Relaxed point defects in Fe3Co2B3 (I-42m)

Each is one defect in a periodic cell, named by the atoms that it adds and removes. Nearby atoms may have rearranged, and its site needn't be the most stable one. Unless it was free, the lattice is the bulk crystal's, which may come from another functional.

Cu in place of one Fe atom (B30Co20CuFe29, net moment 90.9 μB), relaxed in r2SCAN:
80
Lattice="7.995 2.665 -4.944 -2.665 7.995 -4.944 -2.665 7.995 4.944" pbc="T T T"
Fe 4.425 11.56 -8.859
Fe 5.33 8.001 -7.42
B 4.705 10.047 -7.403
Fe 2.68 10.665 -7.419
B 3.311 12.691 -7.429
Co 4.414 6.251 -5.976
Fe 3.58 8.907 -5.986
Co 0.921 9.741 -5.975
Co 4.425 11.576 -5.959
Fe 1.762 12.409 -5.985
Fe 3.566 14.235 -5.97
B -0.001 8.001 -4.941
B 5.337 7.992 -4.941
B 2.673 10.666 -4.945
B -0.006 13.319 -4.938
B 2.677 15.983 -4.948
Co 4.417 4.427 -3.912
Co 0.924 6.25 -3.91
Co 6.247 6.24 -3.927
Fe -1.744 7.091 -3.899
Fe 3.578 7.085 -3.899
Fe 1.758 8.908 -3.899
Co 4.414 9.743 -3.91
Co -0.911 9.753 -3.927
Co 0.917 11.567 -3.911
Fe -1.754 12.43 -3.916
Fe 3.578 12.411 -3.89
Fe 1.755 14.236 -3.9
Co 0.924 16.9 -3.915
B 3.309 3.297 -2.454
B 0.638 4.705 -2.483
Fe 2.673 5.335 -2.465
B -0.627 5.972 -2.487
B 4.719 5.96 -2.483
B 2.032 7.369 -2.455
Fe 0 8.009 -2.466
Fe 5.336 7.984 -2.466
B -2.026 8.639 -2.457
B 3.304 8.624 -2.455
B 0.617 10.033 -2.483
Cu -2.662 10.662 -2.47
Fe 2.663 10.659 -2.467
B -0.64 11.297 -2.485
B 4.698 11.289 -2.483
B -3.298 12.684 -2.456
B 2.028 12.696 -2.455
Fe -0.009 13.324 -2.476
B -2.034 13.941 -2.459
B 3.296 13.961 -2.459
B 0.631 15.356 -2.487
B -0.625 16.627 -2.486
Fe -0.913 4.422 -1.053
Co 1.755 3.565 -1.036
Fe 0.912 6.245 -1.042
Co -1.758 7.081 -1.03
Co 3.576 7.075 -1.027
Co 1.761 8.919 -1.027
Fe 4.425 9.749 -1.042
Fe -0.893 9.753 -1.025
Fe 0.909 11.579 -1.043
Co -1.753 12.415 -1.014
Co 3.58 12.428 -1.037
Co -3.567 14.242 -1.03
Fe -0.909 15.081 -1.044
B 0.002 2.665 -0.054
B -0.005 8.005 -0.004
B 2.677 10.671 0.006
B -0.001 13.324 -0.002
B -2.664 10.663 0.056
Fe -0.915 6.237 1.044
Co 1.748 7.089 1.029
Co -1.763 8.91 1.039
Fe 0.917 9.754 1.044
Co -3.56 12.415 1.039
Fe -0.907 11.578 1.054
B -2.031 7.356 2.457
Fe 0.006 7.992 2.467
B -0.624 10.027 2.486
Fe -2.662 10.662 2.473
Fe -1.746 8.907 3.891

Cu in place of one Co atom (B30Co19CuFe30, net moment 91.9 μB), relaxed in r2SCAN:
80
Lattice="7.995 2.665 -4.944 -2.665 7.995 -4.944 -2.665 7.995 4.944" pbc="T T T"
Fe 4.422 11.576 -8.843
Fe 5.331 7.992 -7.424
B 4.702 10.031 -7.399
Fe 2.662 10.659 -7.425
B 3.291 12.695 -7.433
Co 4.418 6.249 -5.973
Fe 3.583 8.913 -5.99
Co 0.924 9.748 -5.973
Co 4.391 11.577 -5.988
Fe 1.747 12.411 -5.987
Fe 3.575 14.238 -5.989
B 2.667 5.33 -4.944
B 0.001 7.999 -4.945
B 5.324 8 -4.94
B 2.672 10.655 -4.938
B 0.001 13.327 -4.942
B 2.668 15.989 -4.94
Co 4.411 4.416 -3.912
Co 0.922 6.246 -3.913
Co 6.242 6.256 -3.909
Fe -1.75 7.087 -3.898
Fe 3.577 7.085 -3.898
Fe 1.756 8.909 -3.897
Co 4.377 9.706 -3.88
Co -0.911 9.753 -3.907
Co 0.919 11.572 -3.909
Fe -1.754 12.419 -3.898
Fe 3.581 12.423 -3.903
Fe 1.755 14.235 -3.898
Co 0.912 16.908 -3.908
B 3.297 3.295 -2.459
B 0.63 4.69 -2.485
Fe 2.665 5.328 -2.473
B -0.629 5.956 -2.489
B 4.694 5.961 -2.485
B 2.034 7.361 -2.456
Fe 0.004 7.989 -2.472
Fe 5.331 7.995 -2.463
B 0.635 10.031 -2.486
Fe -2.672 10.667 -2.471
Fe 2.667 10.667 -2.466
B -0.628 11.299 -2.488
B 4.695 11.293 -2.47
B -3.294 12.698 -2.456
B 2.033 12.698 -2.456
Fe 0.004 13.33 -2.47
B -2.031 13.966 -2.455
B 3.305 13.955 -2.458
B 0.634 15.359 -2.485
B -0.635 16.619 -2.484
B -2.03 8.63 -2.444
B 3.293 8.625 -2.446
Fe -0.895 9.767 -1.074
Co 1.754 3.585 -1.027
Fe -0.91 4.408 -1.044
Fe 0.914 6.239 -1.046
Co -1.748 7.054 -1.043
Co 3.576 7.075 -1.028
Co 1.743 8.916 -1.031
Fe 4.417 9.746 -1.033
Fe 0.916 11.579 -1.04
Co -1.74 12.411 -1.033
Co 3.579 12.409 -1.03
Co -3.585 14.238 -1.031
Fe -0.912 15.083 -1.042
B 0.004 2.669 -0.001
B 0.031 7.987 -0.03
B -2.669 10.692 -0.029
B 2.664 10.663 0.005
Cu -1.801 8.857 0.93
Fe -0.903 6.248 1.043
Co 1.754 7.078 1.032
Fe 0.909 9.738 1.046
Fe -0.919 11.567 1.045
Co -3.581 12.406 1.031
B -2.034 7.359 2.474
Fe -0.006 8.004 2.474
B -0.627 10.031 2.514
Fe -2.654 10.652 2.471
Fe -1.755 8.904 3.91

Cu in place of one B atom (B29Co20CuFe30, net moment 93 μB), relaxed in r2SCAN:
80
Lattice="7.995 2.665 -4.944 -2.665 7.995 -4.944 -2.665 7.995 4.944" pbc="T T T"
Fe 4.351 11.48 -8.829
B 3.308 12.705 -7.45
Fe 5.322 8.001 -7.43
B 4.698 10.02 -7.383
Fe 2.658 10.658 -7.383
Co 4.417 6.264 -5.968
Fe 3.575 8.906 -5.982
Co 0.919 9.729 -5.968
Co 4.425 11.586 -5.974
Fe 1.775 12.427 -5.986
Fe 3.587 14.239 -5.99
B 2.668 5.331 -4.943
B 0.025 7.962 -4.936
B 5.311 8.031 -4.937
B 2.669 10.662 -4.943
B 0.028 13.36 -4.95
B 2.667 15.992 -4.944
Co 4.419 4.403 -3.917
Co 0.914 6.239 -3.911
Co 6.125 6.351 -3.881
Fe -1.756 7.069 -3.895
Fe 3.572 7.099 -3.898
Fe 1.764 8.894 -3.899
Co -0.789 9.642 -3.881
Co 4.422 9.755 -3.911
Co 0.918 11.59 -3.916
Fe 3.583 12.422 -3.902
Fe -1.68 12.508 -3.885
Fe 1.759 14.241 -3.895
Co 0.917 16.891 -3.911
B 3.318 3.294 -2.474
B 0.629 4.691 -2.47
Fe 2.675 5.347 -2.51
B -0.629 5.969 -2.5
B 4.688 5.963 -2.474
B 2.038 7.363 -2.454
B -2.042 8.635 -2.476
B 3.298 8.63 -2.454
B 0.648 10.03 -2.474
Fe 2.661 10.647 -2.51
Fe -2.662 10.662 -2.495
B -0.636 11.284 -2.507
B 4.707 11.303 -2.471
B -3.282 12.689 -2.476
B 2.018 12.699 -2.474
B 0.633 15.358 -2.48
B -0.626 16.627 -2.48
Fe 0.006 7.979 -2.441
Fe 5.331 8.014 -2.442
Fe 0.014 13.331 -2.439
B 3.307 13.95 -2.436
B -2.027 13.969 -2.439
Co 1.883 3.682 -1.065
Fe -0.973 4.515 -1.058
Co 3.452 12.31 -1.065
Fe 0.925 6.252 -1.048
Co -1.745 7.104 -1.028
Co 3.588 7.086 -1.028
Co 1.748 8.907 -1.028
Fe 4.412 9.74 -1.049
Fe -0.916 9.75 -1.046
Fe 0.897 11.561 -1.042
Co -1.754 12.403 -1.03
Co -3.579 14.22 -1.028
Fe -0.904 15.083 -1.038
Cu 0.003 2.667 -0.002
B 0.004 7.997 0
B 2.643 10.627 -0.006
B -2.662 10.662 0
Fe -0.903 6.259 1.048
Co 1.754 7.098 1.034
Co -1.745 8.913 1.031
Fe 0.913 9.749 1.049
Fe -0.911 11.567 1.042
Co -3.579 12.411 1.031
B -2.03 7.359 2.443
Fe 0.014 7.993 2.457
B -0.636 10.039 2.508
Fe -2.662 10.662 2.489
Fe -1.688 8.813 3.887
